Relaxed structures: Pnma ScAlO3(100) on P213 RuSi(100)

2 cells of ScAlO3(100) on 3 of RuSi(100), with [001] along [010]; the film is strained by −1.8% and −4.6% in the plane and +2.2% along its normal. The learned potential PET-MAD placed the film on the substrate, for up to three pairs of terminations. DFT then relaxed up to 6 Å on each side of the interface, with the rest of the substrate held and the rest of the film rigid, and the same atoms of each slab alone.

The strained slab of Pnma ScAlO3(100) alone (28 Al, 84 O and 28 Sc atoms), relaxed in r2SCAN+rVV10:
140
Lattice="4.7012 0 0 0 14.1035 0 0 0 32" pbc="T T F"
O 2.508 3.139 7.142
O 2.508 6.965 7.142
O 2.508 10.191 7.142
O 2.508 14.017 7.142
O 0.389 1.526 7.679
Sc 3.152 5.052 7.655
O 0.389 8.578 7.679
Sc 3.152 12.104 7.655
O 1.126 5.052 7.935
O 1.126 12.104 7.935
Al 0.961 3.192 8.093
Al 0.961 6.913 8.094
Al 0.961 10.243 8.094
Al 0.961 13.965 8.094
Sc 3.177 1.527 8.232
Sc 3.177 8.579 8.232
O 4.129 3.712 9.043
O 4.129 6.391 9.043
O 4.129 10.764 9.043
O 4.129 13.443 9.043
O 1.734 0.16 9.695
O 1.734 2.893 9.694
O 1.734 7.211 9.695
O 1.734 9.944 9.694
Sc 0.722 5.052 10.238
Sc 0.722 12.104 10.238
O 3.803 1.526 10.398
O 3.803 8.578 10.397
Al 3.242 3.266 10.656
Al 3.242 6.838 10.656
Al 3.242 10.318 10.656
Al 3.242 13.89 10.656
O 2.674 5.052 10.845
O 2.674 12.104 10.845
Sc 0.996 1.526 11.111
Sc 0.996 8.578 11.111
O 0.009 3.719 11.7
O 0.009 6.385 11.7
O 0.009 10.77 11.7
O 0.009 13.437 11.7
O 2.365 0.196 12.305
O 2.365 2.857 12.305
O 2.365 7.248 12.305
O 2.365 9.909 12.305
Sc 3.352 5.052 12.902
Sc 3.352 12.104 12.902
O 0.32 1.526 13.111
O 0.32 8.578 13.111
Al 0.879 3.289 13.332
Al 0.879 6.815 13.332
Al 0.879 10.341 13.332
Al 0.879 13.867 13.332
O 1.438 5.052 13.553
O 1.438 12.104 13.553
Sc 3.108 1.526 13.763
Sc 3.108 8.578 13.763
O 4.095 3.721 14.359
O 4.094 6.383 14.36
O 4.095 10.773 14.359
O 4.094 13.435 14.36
O 1.742 0.193 14.975
O 1.744 2.858 14.972
O 1.742 7.245 14.975
O 1.744 9.91 14.972
Sc 0.758 5.053 15.571
Sc 0.758 12.105 15.571
O 3.789 1.526 15.78
O 3.789 8.578 15.78
Al 3.23 3.288 16.001
Al 3.23 6.816 16.001
Al 3.23 10.34 16.001
Al 3.23 13.867 16.001
O 2.671 5.052 16.223
O 2.671 12.103 16.223
Sc 1.002 1.527 16.432
Sc 1.002 8.579 16.432
O 0.014 3.721 17.027
O 0.014 6.383 17.03
O 0.014 10.772 17.027
O 0.014 13.435 17.03
O 2.365 0.196 17.642
O 2.365 2.857 17.642
O 2.365 7.248 17.642
O 2.365 9.909 17.642
Sc 3.352 5.052 18.239
Sc 3.352 12.104 18.239
O 0.32 1.526 18.448
O 0.32 8.578 18.448
Al 0.879 3.289 18.67
Al 0.879 6.815 18.669
Al 0.879 10.341 18.67
Al 0.879 13.867 18.669
O 1.438 5.052 18.891
O 1.438 12.104 18.891
Sc 3.108 1.526 19.101
Sc 3.108 8.578 19.101
O 4.095 3.721 19.696
O 4.094 6.383 19.698
O 4.095 10.773 19.696
O 4.094 13.435 19.698
O 1.751 0.195 20.297
O 1.753 2.858 20.295
O 1.751 7.246 20.297
O 1.753 9.91 20.295
Sc 0.761 5.053 20.891
Sc 0.761 12.105 20.891
O 3.785 1.526 21.154
O 3.785 8.577 21.154
Al 3.218 3.312 21.341
Al 3.217 6.792 21.341
Al 3.218 10.364 21.341
Al 3.217 13.844 21.341
O 2.653 5.052 21.599
O 2.653 12.104 21.599
Sc 1.04 1.526 21.757
Sc 1.04 8.578 21.757
O 0.024 3.688 22.302
O 0.024 6.416 22.304
O 0.024 10.739 22.302
O 0.024 13.468 22.304
O 2.327 0.19 22.954
O 2.329 2.861 22.953
O 2.327 7.242 22.954
O 2.329 9.913 22.953
Sc 3.278 5.053 23.767
Sc 3.278 12.104 23.767
Al 0.795 3.386 23.903
Al 0.794 6.718 23.904
Al 0.795 10.438 23.903
Al 0.794 13.77 23.904
O 0.628 1.526 24.066
O 0.628 8.578 24.066
Sc 3.312 1.526 24.327
O 1.372 5.052 24.32
Sc 3.312 8.578 24.327
O 1.372 12.104 24.32
O 3.947 3.445 24.861
O 3.946 6.66 24.863
O 3.947 10.497 24.861
O 3.946 13.712 24.863
